Relaxed crystal structures

Li2SnSe3 (Cc), relaxed in optB86b-vdW:
{"group": "Cc", "cell": {"a": 12.566, "b": 7.223, "c": 7.899, "beta": 121.09}, "sites": [["Sn", "4a", 0, 0.0858, 0], ["Li", "4a", 0.3567, 0.0887, 0.034], ["Li", "4a", 0.683, 0.0658, 0.0061], ["Se", "4a", 0.1418, 0.081, 0.3907], ["Se", "4a", 0.4742, 0.0793, 0.4026], ["Se", "4a", 0.8045, 0.098, 0.379]]}

Ba3SnSe3Cl2 (P63/mcm), relaxed in r2SCAN+rVV10:
{"group": "P6_3/mcm", "cell": {"a": 9.346, "c": 6.981}, "sites": [["Ba", "6g", 0.6112, 0, 0.25], ["Sn", "2b", 0, 0, 0], ["Se", "6g", 0.2639, 0, 0.25], ["Cl", "4d", "1/3", "2/3", 0]]}

Rb4SnSeCl4 (P21/m), relaxed in r2SCAN+rVV10:
{"group": "P2_1/m", "cell": {"a": 11.678, "b": 4.474, "c": 13.598, "beta": 107.12}, "sites": [["Sn", "2e", 0.0435, 0.25, 0.1293], ["Rb", "2e", 0.4467, 0.25, 0.3478], ["Rb", "2e", 0.8543, 0.25, 0.562], ["Rb", "2e", 0.2499, 0.25, 0.746], ["Rb", "2e", 0.6499, 0.25, 0.9528], ["Se", "2e", 0.1134, 0.25, 0.952], ["Cl", "2e", 0.5487, 0.25, 0.1485], ["Cl", "2e", 0.9421, 0.25, 0.3518], ["Cl", "2e", 0.3508, 0.25, 0.5479], ["Cl", "2e", 0.7535, 0.25, 0.7635]]}

Cs4SnSeCl4 (P21/m), relaxed in r2SCAN+rVV10:
{"group": "P2_1/m", "cell": {"a": 12.49, "b": 4.602, "c": 14.152, "beta": 107.9}, "sites": [["Sn", "2e", 0.0438, 0.25, 0.1235], ["Cs", "2e", 0.4374, 0.25, 0.3443], ["Cs", "2e", 0.8552, 0.25, 0.5652], ["Cs", "2e", 0.2531, 0.25, 0.7505], ["Cs", "2e", 0.6595, 0.25, 0.9616], ["Se", "2e", 0.1012, 0.25, 0.9525], ["Cl", "2e", 0.5393, 0.25, 0.1461], ["Cl", "2e", 0.9393, 0.25, 0.3514], ["Cl", "2e", 0.3544, 0.25, 0.5522], ["Cl", "2e", 0.7679, 0.25, 0.7757]]}

Cs4SnSeCl4 (C2/m), relaxed in r2SCAN+rVV10:
{"group": "C2/m", "cell": {"a": 26.017, "b": 4.605, "c": 13.662, "beta": 109.61}, "sites": [["Sn", "4i", 0.2909, 0, 0.122], ["Se", "4i", 0.2827, 0, 0.918], ["Cs", "4i", 0.3041, 0, 0.6531], ["Cs", "4i", 0.8974, 0, 0.9378], ["Cs", "4i", 0.8939, 0, 0.431], ["Cs", "4i", 0.4906, 0, 0.2468], ["Cl", "4i", 0.2942, 0, 0.3985], ["Cl", "4i", 0.8856, 0, 0.1724], ["Cl", "4i", 0.9067, 0, 0.695], ["Cl", "2b", 0, 0.5, 0], ["Cl", "2d", 0, 0.5, 0.5]]}

Cs4SnSeCl4 (C2/m), relaxed in r2SCAN+rVV10:
{"group": "C2/m", "cell": {"a": 29.118, "b": 4.176, "c": 12.327, "beta": 104.88}, "sites": [["Sn", "4i", 0.3031, 0, 0.1022], ["Se", "4i", 0.795, 0, 0.9429], ["Cs", "4i", 0.2942, 0, 0.6677], ["Cs", "4i", 0.4039, 0, 0.9502], ["Cs", "4i", 0.8976, 0, 0.4383], ["Cs", "4i", 0.5047, 0, 0.2353], ["Cl", "4i", 0.3003, 0, 0.393], ["Cl", "4i", 0.9067, 0, 0.1734], ["Cl", "4i", 0.8936, 0, 0.7179], ["Cl", "2a", 0, 0, 0], ["Cl", "2d", 0, 0.5, 0.5]]}

Cs4SnSeCl4 (P-1), relaxed in r2SCAN+rVV10:
{"group": "P-1", "cell": {"a": 4.09, "b": 12.011, "c": 15.057, "alpha": 101.26, "beta": 91.9, "gamma": 109.64}, "sites": [["Cs", "2i", 0.0774, 0.549, 0.1875], ["Cs", "2i", 0.2589, 0.7594, 0.0057], ["Cs", "2i", 0.3763, 0.8549, 0.4], ["Cs", "2i", 0.4183, 0.9297, 0.7878], ["Sn", "2i", 0.1085, 0.3849, 0.4034], ["Se", "2i", 0.2463, 0.4425, 0.5921], ["Cl", "1a", 0, 0, 0], ["Cl", "1e", 0.5, 0.5, 0], ["Cl", "2i", 0.1256, 0.1091, 0.4082], ["Cl", "2i", 0.1811, 0.195, 0.794], ["Cl", "2i", 0.3286, 0.308, 0.1913]]}

Rb4SnSeCl4 (C2/m), relaxed in r2SCAN+rVV10:
{"group": "C2/m", "cell": {"a": 24.522, "b": 4.477, "c": 13.019, "beta": 108.49}, "sites": [["Sn", "4i", 0.293, 0, 0.1286], ["Se", "4i", 0.2859, 0, 0.9124], ["Rb", "4i", 0.3012, 0, 0.6487], ["Rb", "4i", 0.9002, 0, 0.944], ["Rb", "4i", 0.8961, 0, 0.437], ["Rb", "4i", 0.4968, 0, 0.25], ["Cl", "4i", 0.2965, 0, 0.3981], ["Cl", "4i", 0.8955, 0, 0.1845], ["Cl", "4i", 0.9019, 0, 0.6965], ["Cl", "2b", 0, 0.5, 0], ["Cl", "2d", 0, 0.5, 0.5]]}
